Relaxed structures from a DFT study of vanadium on Mo's site in free-standing monolayer MoS2 (2H) under 2% biaxial compression

They can include metastable forms and reference structures, such as a clean host or a free molecule. Learned potentials proposed many of the starting structures, and made any amorphous part.

A slab (Mo35S72V, charge +2, net moment 3 μB), relaxed in r2SCAN+rVV10:
108
Lattice="18.6531 0 0 -9.3265 16.154 0 0 0 19" pbc="T T F"
S 3.106 1.793 7.919
S 6.219 1.795 7.921
S 9.326 1.795 7.919
S 12.433 1.796 7.922
S 15.545 1.792 7.921
S -1.557 4.496 7.919
S 1.555 4.496 7.918
S 4.665 4.487 7.92
S 7.773 4.486 7.92
S 10.88 4.487 7.921
S 13.986 4.487 7.922
S -3.111 7.18 7.921
S -0.001 7.182 7.921
S 3.11 7.18 7.92
S 6.218 7.178 7.919
S 9.326 7.178 7.921
S 12.434 7.178 7.919
S -4.663 9.869 7.921
S -1.554 9.871 7.92
S 1.554 9.871 7.92
S 4.662 9.869 7.921
S 7.772 9.868 7.921
S 10.879 9.868 7.922
S -6.211 12.557 7.919
S -3.106 12.561 7.921
S 0 12.563 7.92
S 3.106 12.562 7.922
S 6.21 12.558 7.919
S 9.326 12.566 7.92
S -4.654 15.252 7.918
S -1.552 15.256 7.921
S 1.552 15.256 7.922
S 4.654 15.252 7.92
S -0.001 1.77 7.963
S -7.794 15.267 7.963
S 7.791 15.268 7.964
V -0.001 -0.002 9.5
Mo 6.22 0.002 9.5
Mo 9.326 0.001 9.5
Mo 12.432 0.002 9.501
Mo -1.56 2.71 9.5
Mo 1.559 2.71 9.499
Mo 4.66 2.689 9.499
Mo 7.773 2.691 9.5
Mo 10.878 2.692 9.5
Mo 13.992 2.69 9.501
Mo -0.001 5.385 9.5
Mo 3.111 5.384 9.499
Mo 6.218 5.385 9.499
Mo 9.326 5.384 9.5
Mo 12.433 5.386 9.5
Mo 15.54 5.385 9.5
Mo -1.556 8.078 9.5
Mo 1.555 8.078 9.499
Mo 4.665 8.075 9.499
Mo 7.77 8.074 9.5
Mo 10.881 8.074 9.5
Mo 13.987 8.075 9.5
Mo -3.108 10.767 9.5
Mo 0 10.768 9.5
Mo 3.107 10.767 9.5
Mo 6.218 10.765 9.5
Mo 9.326 10.772 9.5
Mo 12.433 10.765 9.5
Mo -7.759 13.447 9.5
Mo 7.759 13.447 9.5
Mo -4.662 13.459 9.5
Mo -1.553 13.46 9.5
Mo 1.553 13.461 9.5
Mo 4.662 13.46 9.501
Mo -6.2 16.148 9.499
Mo 6.198 16.148 9.501
S -0.001 1.77 11.035
S -7.793 15.268 11.035
S 7.792 15.267 11.037
S 3.106 1.793 11.078
S 6.219 1.796 11.078
S 9.325 1.795 11.081
S 12.433 1.796 11.079
S 15.546 1.793 11.08
S -1.556 4.496 11.081
S 1.555 4.496 11.08
S 4.665 4.487 11.077
S 7.772 4.486 11.078
S 10.879 4.487 11.079
S 13.986 4.487 11.079
S -3.111 7.18 11.079
S 0 7.182 11.078
S 3.11 7.18 11.078
S 6.218 7.178 11.08
S 9.326 7.178 11.079
S 12.434 7.178 11.081
S -4.663 9.869 11.079
S -1.554 9.871 11.08
S 1.554 9.871 11.08
S 4.662 9.869 11.079
S 7.772 9.868 11.078
S 10.88 9.868 11.079
S -6.211 12.557 11.081
S -3.106 12.561 11.079
S 0 12.563 11.08
S 3.106 12.561 11.079
S 6.21 12.557 11.081
S 9.326 12.566 11.08
S -4.655 15.252 11.08
S -1.553 15.256 11.079
S 1.552 15.256 11.079
S 4.654 15.252 11.082

A slab (Mo35S72V, charge +2, net moment 1 μB), relaxed in r2SCAN+rVV10:
108
Lattice="18.6531 0 0 -9.3265 16.154 0 0 0 19" pbc="T T F"
S 3.106 1.791 7.923
S 6.218 1.796 7.92
S 9.327 1.796 7.919
S 12.435 1.796 7.92
S 15.548 1.791 7.923
S -1.554 4.497 7.917
S 1.555 4.497 7.916
S 4.665 4.488 7.922
S 7.774 4.487 7.921
S 10.88 4.486 7.921
S 13.988 4.488 7.922
S -3.111 7.181 7.921
S 0 7.184 7.922
S 3.112 7.181 7.921
S 6.218 7.178 7.92
S 9.327 7.179 7.92
S 12.436 7.179 7.92
S -4.663 9.872 7.92
S -1.553 9.872 7.921
S 1.554 9.872 7.921
S 4.663 9.872 7.92
S 7.773 9.868 7.922
S 10.881 9.868 7.922
S -6.217 12.562 7.922
S -3.108 12.561 7.921
S 0 12.565 7.92
S 3.109 12.562 7.921
S 6.218 12.562 7.922
S 9.327 12.56 7.915
S -4.655 15.252 7.917
S -1.552 15.256 7.922
S 1.553 15.256 7.922
S 4.656 15.252 7.918
S 0 1.768 7.969
S -7.796 15.271 7.958
S 7.797 15.271 7.958
Mo 6.218 0.003 9.5
Mo 9.327 0.003 9.5
Mo 12.436 0.003 9.5
Mo -1.558 2.716 9.5
Mo 1.557 2.716 9.5
Mo 4.662 2.691 9.5
Mo 7.773 2.691 9.5
Mo 10.881 2.69 9.5
Mo 13.992 2.69 9.5
Mo -3.11 5.384 9.5
Mo 0.001 5.386 9.5
Mo 3.11 5.384 9.5
Mo 6.219 5.385 9.5
Mo 9.327 5.386 9.5
Mo 12.434 5.386 9.5
Mo -4.664 8.078 9.5
Mo -1.557 8.078 9.5
Mo 1.557 8.078 9.5
Mo 4.665 8.078 9.5
Mo 7.771 8.074 9.5
Mo 10.883 8.073 9.5
Mo -6.217 10.766 9.5
Mo -3.108 10.767 9.5
Mo 0.001 10.771 9.5
Mo 3.108 10.768 9.5
Mo 6.218 10.765 9.5
Mo 9.327 10.771 9.5
Mo -4.662 13.462 9.5
Mo -1.554 13.46 9.5
Mo 1.555 13.459 9.5
Mo 4.663 13.462 9.5
Mo 7.778 13.454 9.5
Mo 10.876 13.453 9.5
Mo -6.199 16.144 9.5
Mo 6.2 16.144 9.5
V 9.327 16.127 9.5
S 0 1.768 11.031
S -7.796 15.271 11.042
S 7.798 15.271 11.042
S 3.106 1.791 11.077
S 6.218 1.795 11.08
S 9.327 1.796 11.081
S 12.435 1.796 11.08
S 15.548 1.791 11.077
S -1.554 4.497 11.084
S 1.555 4.497 11.084
S 4.665 4.488 11.079
S 7.774 4.487 11.079
S 10.88 4.486 11.079
S 13.988 4.488 11.078
S -3.111 7.18 11.079
S 0 7.184 11.078
S 3.112 7.181 11.079
S 6.218 7.178 11.081
S 9.327 7.179 11.08
S 12.436 7.179 11.081
S -4.663 9.872 11.08
S -1.553 9.872 11.08
S 1.554 9.872 11.08
S 4.663 9.872 11.081
S 7.773 9.869 11.079
S 10.881 9.868 11.078
S -6.217 12.562 11.078
S -3.108 12.561 11.079
S 0 12.565 11.08
S 3.109 12.562 11.079
S 6.218 12.562 11.078
S 9.327 12.561 11.085
S -4.656 15.252 11.083
S -1.552 15.256 11.078
S 1.553 15.256 11.078
S 4.656 15.252 11.082

A slab (Mo35S72V, net moment 1 μB), relaxed in r2SCAN+rVV10:
108
Lattice="18.6531 0 0 -9.3265 16.154 0 0 0 19" pbc="T T F"
S 3.112 1.796 7.919
S 6.219 1.793 7.923
S 9.326 1.794 7.923
S 12.438 1.795 7.923
S 15.555 1.789 7.929
S -1.55 4.493 7.915
S 1.555 4.482 7.922
S 4.663 4.487 7.925
S 7.772 4.487 7.923
S 10.882 4.486 7.925
S 13.991 4.485 7.923
S -3.108 7.178 7.925
S 0.001 7.179 7.924
S 3.109 7.18 7.922
S 6.218 7.179 7.924
S 9.326 7.179 7.923
S 12.436 7.18 7.923
S -4.665 9.874 7.924
S -1.555 9.873 7.923
S 1.555 9.871 7.924
S 4.663 9.871 7.922
S 7.771 9.872 7.924
S 10.883 9.871 7.923
S -6.225 12.572 7.925
S -3.111 12.565 7.923
S -0.001 12.564 7.923
S 3.109 12.563 7.924
S 6.222 12.566 7.922
S 9.327 12.56 7.918
S 4.66 15.249 7.915
S -7.807 15.277 7.941
S -4.673 15.258 7.925
S -1.557 15.257 7.924
S 1.556 15.256 7.925
S 0.001 1.753 7.962
S 7.808 15.276 7.962
Mo 3.099 0.011 9.5
Mo 6.214 0 9.5
Mo 9.326 -0.001 9.501
Mo 12.441 0.001 9.5
Mo -1.548 2.716 9.5
Mo 1.565 2.688 9.5
Mo 4.666 2.69 9.5
Mo 7.773 2.692 9.501
Mo 10.882 2.689 9.5
Mo 13.993 2.69 9.5
Mo -3.107 5.379 9.5
Mo 0.001 5.381 9.5
Mo 3.107 5.387 9.5
Mo 6.218 5.384 9.5
Mo 9.327 5.384 9.5
Mo 12.438 5.385 9.5
Mo -4.663 8.077 9.5
Mo -1.554 8.078 9.5
Mo 1.555 8.076 9.5
Mo 4.663 8.077 9.5
Mo 7.772 8.076 9.5
Mo 10.881 8.076 9.5
Mo -6.219 10.772 9.5
Mo -3.11 10.77 9.5
Mo 0 10.769 9.5
Mo 3.11 10.769 9.5
Mo 6.214 10.769 9.5
Mo 9.329 10.768 9.5
Mo -4.665 13.463 9.5
Mo -1.556 13.462 9.5
Mo 1.554 13.46 9.5
Mo 4.666 13.462 9.5
Mo 7.782 13.455 9.5
Mo 10.865 13.464 9.5
V -9.289 16.132 9.5
Mo 6.201 16.135 9.5
S 0.001 1.753 11.038
S 7.808 15.277 11.038
S 3.112 1.797 11.082
S 6.219 1.793 11.078
S 9.326 1.794 11.078
S 12.438 1.795 11.078
S 15.555 1.788 11.071
S -1.55 4.493 11.085
S 1.555 4.482 11.079
S 4.663 4.487 11.076
S 7.772 4.487 11.078
S 10.882 4.486 11.076
S 13.991 4.485 11.077
S -3.108 7.178 11.076
S 0.001 7.179 11.076
S 3.109 7.18 11.079
S 6.218 7.179 11.077
S 9.326 7.179 11.078
S 12.436 7.18 11.078
S -4.665 9.874 11.077
S -1.555 9.873 11.078
S 1.555 9.871 11.077
S 4.663 9.871 11.079
S 7.771 9.872 11.076
S 10.883 9.871 11.078
S -6.225 12.572 11.076
S -3.111 12.565 11.078
S -0.001 12.564 11.078
S 3.11 12.563 11.077
S 6.223 12.566 11.078
S 9.327 12.56 11.082
S 4.661 15.249 11.085
S -7.808 15.277 11.059
S -4.674 15.258 11.076
S -1.557 15.257 11.077
S 1.556 15.256 11.076

A slab (Mo35S72V, charge +1, net moment 2 μB), relaxed in r2SCAN+rVV10:
108
Lattice="18.6531 0 0 -9.3265 16.154 0 0 0 19" pbc="T T F"
S 3.116 1.798 7.917
S 6.22 1.794 7.923
S 9.325 1.795 7.922
S 12.435 1.796 7.922
S 15.549 1.792 7.923
S -1.551 4.494 7.919
S 1.557 4.483 7.924
S 4.664 4.49 7.923
S 7.774 4.487 7.921
S 10.88 4.486 7.922
S 13.987 4.487 7.922
S -3.109 7.178 7.923
S 0.001 7.181 7.922
S 3.11 7.18 7.92
S 6.218 7.177 7.922
S 9.326 7.179 7.922
S 12.436 7.179 7.92
S -4.664 9.871 7.923
S -1.554 9.872 7.921
S 1.554 9.87 7.922
S 4.662 9.87 7.922
S 7.773 9.87 7.922
S 10.88 9.869 7.922
S -6.209 12.562 7.919
S -3.107 12.563 7.922
S -0.001 12.564 7.922
S 3.107 12.562 7.922
S 6.209 12.557 7.917
S 9.327 12.569 7.923
S -4.666 15.26 7.924
S -1.553 15.256 7.92
S 1.552 15.256 7.922
S 4.654 15.252 7.917
S -0.001 1.764 7.955
S -7.799 15.27 7.955
S 7.799 15.271 7.971
V 0.035 0.018 9.5
Mo 3.106 0.012 9.5
Mo 9.326 0 9.5
Mo 12.433 0.002 9.5
Mo -1.557 2.711 9.5
Mo 1.563 2.683 9.5
Mo 4.666 2.694 9.5
Mo 7.773 2.694 9.5
Mo 10.88 2.69 9.5
Mo 13.994 2.691 9.5
Mo 0.002 5.385 9.5
Mo 3.109 5.388 9.5
Mo 6.22 5.383 9.5
Mo 9.327 5.384 9.5
Mo 12.435 5.386 9.5
Mo 15.542 5.38 9.5
Mo -1.554 8.078 9.5
Mo 1.556 8.075 9.5
Mo 4.664 8.076 9.5
Mo 7.771 8.076 9.5
Mo 10.883 8.075 9.5
Mo 13.988 8.075 9.5
Mo -3.107 10.768 9.5
Mo 0 10.769 9.5
Mo 3.108 10.768 9.5
Mo 6.219 10.766 9.5
Mo 9.327 10.772 9.5
Mo 12.431 10.769 9.5
Mo -7.757 13.449 9.5
Mo 7.752 13.448 9.5
Mo -4.662 13.463 9.5
Mo -1.555 13.463 9.5
Mo 1.553 13.46 9.5
Mo 4.664 13.461 9.5
Mo 6.196 16.143 9.5
Mo -3.105 16.152 9.5
S -0.001 1.764 11.044
S -7.799 15.27 11.045
S 7.799 15.271 11.029
S 3.115 1.798 11.083
S 6.22 1.794 11.077
S 9.325 1.795 11.078
S 12.435 1.796 11.077
S 15.549 1.792 11.076
S -1.551 4.494 11.081
S 1.556 4.483 11.076
S 4.664 4.49 11.077
S 7.774 4.487 11.079
S 10.88 4.486 11.077
S 13.988 4.487 11.078
S -3.109 7.178 11.076
S 0.001 7.181 11.078
S 3.11 7.18 11.079
S 6.218 7.177 11.078
S 9.326 7.179 11.077
S 12.436 7.179 11.079
S -4.664 9.871 11.076
S -1.554 9.872 11.078
S 1.554 9.87 11.078
S 4.662 9.87 11.078
S 7.773 9.87 11.078
S 10.88 9.869 11.078
S -6.209 12.562 11.081
S -3.107 12.563 11.078
S -0.001 12.564 11.078
S 3.107 12.562 11.077
S 6.209 12.557 11.083
S 9.327 12.569 11.076
S -4.666 15.26 11.076
S -1.553 15.256 11.079
S 1.552 15.256 11.078
S 4.654 15.252 11.082

A slab (Mo35S72V, charge +1), relaxed in r2SCAN+rVV10:
108
Lattice="18.6531 0 0 -9.3265 16.154 0 0 0 19" pbc="T T F"
S 3.113 1.8 7.916
S 6.223 1.793 7.92
S 9.325 1.793 7.922
S 12.437 1.797 7.922
S 15.557 1.788 7.929
S -1.55 4.495 7.912
S 1.556 4.48 7.922
S 4.662 4.487 7.924
S 7.773 4.489 7.922
S 10.884 4.486 7.923
S 13.989 4.484 7.922
S -3.107 7.177 7.924
S -0.001 7.177 7.923
S 3.109 7.182 7.92
S 6.219 7.178 7.923
S 9.325 7.177 7.922
S 12.436 7.181 7.922
S -4.666 9.872 7.922
S -1.555 9.875 7.922
S 1.557 9.87 7.923
S 4.661 9.87 7.92
S 7.771 9.873 7.924
S 10.885 9.868 7.921
S -6.226 12.574 7.926
S -3.108 12.564 7.92
S -0.003 12.563 7.922
S 3.11 12.566 7.923
S 6.225 12.566 7.922
S 9.324 12.557 7.916
S 4.658 15.248 7.912
S -7.805 15.275 7.937
S -4.675 15.258 7.926
S -1.557 15.258 7.923
S 1.558 15.256 7.924
S -0.003 1.749 7.961
S 7.81 15.282 7.961
Mo 3.093 0.016 9.5
Mo 6.214 0.001 9.5
Mo 9.328 -0.001 9.5
Mo 12.443 0.004 9.5
Mo -1.548 2.723 9.5
Mo 1.564 2.683 9.5
Mo 4.67 2.687 9.5
Mo 7.773 2.695 9.5
Mo 10.88 2.688 9.5
Mo 13.996 2.688 9.5
Mo 0.001 5.378 9.5
Mo 3.107 5.391 9.5
Mo 6.218 5.383 9.5
Mo 9.329 5.383 9.5
Mo 12.438 5.388 9.5
Mo 15.544 5.376 9.5
Mo -4.662 8.076 9.5
Mo -1.554 8.081 9.5
Mo 1.554 8.074 9.5
Mo 4.664 8.076 9.5
Mo 7.773 8.077 9.5
Mo 10.879 8.075 9.5
Mo -6.22 10.772 9.5
Mo -3.112 10.77 9.5
Mo 0.002 10.768 9.5
Mo 3.111 10.771 9.5
Mo 6.211 10.768 9.5
Mo 9.333 10.766 9.5
Mo -4.66 13.46 9.5
Mo -1.556 13.464 9.5
Mo 1.551 13.459 9.5
Mo 4.669 13.464 9.5
Mo 7.786 13.459 9.5
Mo 10.858 13.467 9.5
V -9.282 16.128 9.5
Mo 6.195 16.133 9.5
S -0.003 1.749 11.039
S 7.81 15.282 11.039
S 3.113 1.8 11.084
S 6.223 1.793 11.08
S 9.325 1.793 11.079
S 12.437 1.797 11.078
S 15.557 1.787 11.071
S -1.55 4.495 11.088
S 1.556 4.48 11.078
S 4.662 4.487 11.076
S 7.773 4.489 11.079
S 10.884 4.485 11.077
S 13.989 4.484 11.078
S -3.107 7.177 11.076
S -0.001 7.177 11.077
S 3.109 7.182 11.08
S 6.219 7.178 11.078
S 9.325 7.177 11.079
S 12.436 7.181 11.079
S -4.666 9.872 11.078
S -1.555 9.875 11.079
S 1.557 9.87 11.077
S 4.661 9.87 11.08
S 7.771 9.873 11.076
S 10.885 9.868 11.08
S -6.226 12.574 11.074
S -3.108 12.564 11.08
S -0.003 12.563 11.079
S 3.11 12.566 11.077
S 6.225 12.566 11.078
S 9.324 12.557 11.084
S 4.659 15.248 11.088
S -7.805 15.276 11.063
S -4.675 15.258 11.074
S -1.557 15.259 11.078
S 1.558 15.256 11.076

A slab (Mo35S72V, charge +1, net moment 2 μB), relaxed in HSE06:
108
Lattice="18.5239 0 0 -9.262 16.0422 0 0 0 19" pbc="T T F"
S 3.095 1.786 7.923
S 6.178 1.783 7.931
S 9.261 1.784 7.93
S 12.348 1.785 7.931
S 15.442 1.78 7.934
S -1.542 4.469 7.925
S 1.547 4.453 7.933
S 4.633 4.459 7.931
S 7.72 4.457 7.93
S 10.805 4.456 7.931
S 13.89 4.457 7.929
S -3.088 7.13 7.932
S 0.002 7.132 7.931
S 3.089 7.13 7.93
S 6.175 7.128 7.93
S 9.262 7.129 7.931
S 12.349 7.129 7.929
S -4.631 9.803 7.932
S -1.543 9.804 7.93
S 1.543 9.802 7.931
S 4.63 9.8 7.931
S 7.72 9.801 7.931
S 10.805 9.801 7.93
S -6.162 12.472 7.925
S -3.085 12.478 7.931
S -0.001 12.477 7.931
S 3.084 12.475 7.932
S 6.163 12.468 7.922
S 9.263 12.483 7.934
S 4.617 15.145 7.922
S -4.631 15.155 7.933
S -1.542 15.152 7.929
S 1.54 15.152 7.931
S -0.002 1.758 7.963
S -7.74 15.161 7.963
S 7.742 15.164 7.984
V 0.041 0.022 9.5
Mo 3.087 0.015 9.501
Mo 6.179 0 9.501
Mo 9.261 0.002 9.5
Mo 12.348 0.001 9.5
Mo -1.541 2.703 9.5
Mo 1.557 2.664 9.5
Mo 4.633 2.675 9.501
Mo 7.72 2.676 9.5
Mo 10.805 2.673 9.5
Mo 13.895 2.675 9.5
Mo 0 5.348 9.5
Mo 6.177 5.347 9.5
Mo 9.262 5.347 9.5
Mo 12.349 5.349 9.5
Mo 15.434 5.344 9.5
Mo 3.089 5.351 9.501
Mo -1.543 8.022 9.5
Mo 1.546 8.02 9.5
Mo 4.632 8.019 9.5
Mo 7.717 8.02 9.5
Mo 10.807 8.02 9.5
Mo 13.891 8.02 9.5
Mo -3.086 10.694 9.5
Mo 0 10.695 9.5
Mo 3.087 10.693 9.5
Mo 6.175 10.693 9.5
Mo 9.264 10.695 9.5
Mo 12.345 10.695 9.5
Mo 7.69 13.347 9.5
Mo -7.692 13.354 9.501
Mo -4.63 13.368 9.5
Mo -1.543 13.371 9.5
Mo 1.542 13.369 9.5
Mo 4.631 13.368 9.5
Mo 6.143 16.029 9.5
S -0.002 1.758 11.037
S -7.74 15.161 11.038
S 7.741 15.164 11.016
S 3.095 1.786 11.078
S 6.178 1.783 11.07
S 9.261 1.784 11.07
S 12.348 1.785 11.069
S 15.442 1.78 11.066
S -1.542 4.469 11.076
S 1.547 4.453 11.068
S 4.633 4.459 11.07
S 7.72 4.457 11.071
S 10.805 4.456 11.069
S 13.89 4.457 11.071
S -3.088 7.13 11.068
S 0.002 7.132 11.07
S 3.089 7.13 11.071
S 6.175 7.128 11.071
S 9.262 7.129 11.069
S 12.349 7.129 11.071
S -4.631 9.802 11.068
S -1.543 9.804 11.07
S 1.543 9.802 11.07
S 4.63 9.8 11.069
S 7.72 9.801 11.07
S 10.805 9.801 11.071
S -6.162 12.472 11.076
S -3.085 12.477 11.069
S -0.001 12.477 11.07
S 3.084 12.475 11.068
S 6.163 12.468 11.078
S 9.262 12.483 11.066
S 4.617 15.145 11.077
S -4.631 15.155 11.068
S -1.542 15.152 11.071
S 1.541 15.152 11.069

A slab (Mo35S72V, charge +1), relaxed in HSE06:
108
Lattice="18.5239 0 0 -9.262 16.0422 0 0 0 19" pbc="T T F"
S 3.095 1.786 7.923
S 6.178 1.782 7.931
S 9.261 1.783 7.93
S 12.348 1.784 7.931
S 15.44 1.78 7.935
S 1.546 4.449 7.933
S -1.541 4.465 7.923
S 4.633 4.459 7.931
S 7.719 4.457 7.93
S 10.805 4.456 7.931
S 13.89 4.458 7.929
S -3.088 7.129 7.933
S 0.002 7.13 7.931
S 3.089 7.129 7.93
S 6.175 7.128 7.93
S 9.262 7.129 7.931
S 12.349 7.13 7.929
S -4.632 9.804 7.933
S -1.543 9.804 7.93
S 1.544 9.802 7.931
S 4.631 9.801 7.931
S 7.72 9.801 7.931
S 10.806 9.8 7.929
S -6.166 12.475 7.923
S -3.087 12.478 7.932
S -0.001 12.478 7.931
S 3.087 12.477 7.933
S 6.167 12.472 7.92
S 9.262 12.481 7.935
S 4.622 15.146 7.92
S -4.636 15.156 7.933
S -1.543 15.152 7.93
S 1.542 15.152 7.931
S -0.002 1.751 7.96
S -7.747 15.165 7.96
S 7.755 15.172 7.983
V 0.044 0.025 9.5
Mo 3.081 0.016 9.5
Mo 6.177 -0.001 9.5
Mo 9.261 0.002 9.5
Mo 12.351 0 9.5
Mo -1.541 2.7 9.5
Mo 1.555 2.66 9.5
Mo 4.633 2.675 9.5
Mo 7.719 2.675 9.5
Mo 10.804 2.672 9.5
Mo 13.894 2.677 9.5
Mo 0 5.345 9.5
Mo 3.088 5.349 9.5
Mo 6.177 5.347 9.5
Mo 9.262 5.347 9.5
Mo 12.349 5.349 9.5
Mo 15.436 5.341 9.5
Mo -1.543 8.022 9.5
Mo 1.546 8.02 9.5
Mo 4.632 8.019 9.5
Mo 7.717 8.02 9.5
Mo 10.808 8.02 9.5
Mo 13.891 8.02 9.5
Mo -3.086 10.695 9.5
Mo 0 10.695 9.5
Mo 3.088 10.693 9.5
Mo 6.176 10.696 9.5
Mo 9.265 10.693 9.5
Mo 12.344 10.697 9.5
Mo 7.693 13.346 9.5
Mo -7.694 13.357 9.5
Mo -4.634 13.369 9.5
Mo -1.544 13.371 9.5
Mo 1.543 13.369 9.5
Mo 4.637 13.372 9.5
Mo 6.143 16.031 9.5
S -0.003 1.751 11.04
S -7.747 15.165 11.041
S 7.755 15.172 11.018
S 3.094 1.786 11.078
S 6.178 1.782 11.069
S 9.261 1.783 11.071
S 12.348 1.784 11.069
S 15.44 1.78 11.065
S 1.546 4.449 11.068
S -1.541 4.465 11.077
S 4.633 4.459 11.07
S 7.72 4.457 11.071
S 10.805 4.456 11.069
S 13.89 4.457 11.071
S -3.088 7.129 11.068
S 0.002 7.13 11.069
S 3.088 7.13 11.071
S 6.175 7.128 11.071
S 9.262 7.129 11.069
S 12.349 7.13 11.071
S -4.632 9.804 11.068
S -1.543 9.804 11.07
S 1.544 9.803 11.07
S 4.631 9.802 11.069
S 7.72 9.801 11.069
S 10.806 9.8 11.071
S -6.166 12.475 11.078
S -3.086 12.478 11.069
S -0.001 12.478 11.069
S 3.087 12.477 11.067
S 6.167 12.472 11.08
S 9.262 12.481 11.065
S 4.622 15.146 11.079
S -4.636 15.156 11.068
S -1.543 15.152 11.071
S 1.542 15.152 11.069

A slab (Mo35S72V, net moment 1 μB), relaxed in HSE06:
108
Lattice="18.5239 0 0 -9.262 16.0422 0 0 0 19" pbc="T T F"
S 3.092 1.783 7.926
S 6.176 1.782 7.931
S 9.262 1.782 7.931
S 12.352 1.782 7.931
S 15.448 1.776 7.939
S -1.539 4.466 7.923
S 1.545 4.452 7.93
S 4.631 4.457 7.932
S 7.719 4.456 7.931
S 10.807 4.455 7.932
S 13.894 4.454 7.931
S -3.088 7.13 7.933
S 0.002 7.131 7.932
S 3.088 7.13 7.93
S 6.175 7.13 7.932
S 9.262 7.129 7.931
S 12.35 7.13 7.931
S -4.633 9.806 7.931
S -1.545 9.805 7.931
S 1.544 9.804 7.931
S 4.631 9.803 7.93
S 7.718 9.803 7.932
S 10.807 9.803 7.931
S -6.182 12.484 7.933
S -3.091 12.479 7.932
S -0.002 12.477 7.931
S 3.087 12.475 7.932
S 6.179 12.478 7.93
S 9.264 12.473 7.926
S 4.625 15.142 7.923
S -7.754 15.171 7.947
S -4.641 15.154 7.933
S -1.547 15.151 7.932
S 1.543 15.151 7.933
S 0.002 1.744 7.974
S 7.753 15.169 7.974
Mo 3.078 0.011 9.5
Mo 6.171 0 9.5
Mo 9.26 0 9.5
Mo 12.353 0 9.5
Mo -1.535 2.705 9.5
Mo 1.558 2.67 9.5
Mo 4.633 2.673 9.5
Mo 7.719 2.674 9.5
Mo 10.807 2.671 9.5
Mo 13.896 2.672 9.5
Mo -3.085 5.344 9.5
Mo 0.001 5.346 9.5
Mo 3.086 5.349 9.5
Mo 6.175 5.348 9.5
Mo 9.263 5.347 9.5
Mo 12.352 5.347 9.5
Mo -4.632 8.022 9.5
Mo -1.543 8.022 9.5
Mo 1.545 8.021 9.5
Mo 4.631 8.021 9.5
Mo 7.719 8.02 9.5
Mo 10.806 8.02 9.5
Mo -6.177 10.697 9.5
Mo -3.089 10.696 9.5
Mo -0.001 10.695 9.5
Mo 3.088 10.693 9.5
Mo 6.172 10.694 9.5
Mo 9.263 10.693 9.5
Mo -4.635 13.371 9.5
Mo -1.545 13.369 9.5
Mo 1.543 13.367 9.5
Mo 4.632 13.368 9.5
Mo 7.729 13.358 9.5
Mo 10.791 13.37 9.5
V -9.214 16.015 9.5
Mo 6.152 16.019 9.5
S 0.002 1.744 11.026
S 7.753 15.168 11.026
S 3.092 1.783 11.074
S 6.176 1.782 11.069
S 9.262 1.782 11.069
S 12.352 1.782 11.069
S 15.448 1.776 11.061
S -1.539 4.466 11.077
S 1.545 4.452 11.07
S 4.631 4.457 11.068
S 7.719 4.456 11.069
S 10.807 4.455 11.067
S 13.894 4.454 11.069
S -3.088 7.13 11.067
S 0.002 7.131 11.068
S 3.088 7.13 11.07
S 6.175 7.13 11.069
S 9.262 7.129 11.069
S 12.35 7.13 11.069
S -4.633 9.806 11.068
S -1.545 9.805 11.069
S 1.544 9.804 11.068
S 4.631 9.803 11.07
S 7.717 9.803 11.068
S 10.807 9.803 11.069
S -6.182 12.484 11.067
S -3.091 12.479 11.068
S -0.001 12.477 11.068
S 3.087 12.475 11.068
S 6.179 12.478 11.07
S 9.264 12.473 11.074
S 4.624 15.142 11.077
S -7.754 15.171 11.053
S -4.641 15.154 11.068
S -1.547 15.151 11.068
S 1.543 15.151 11.067
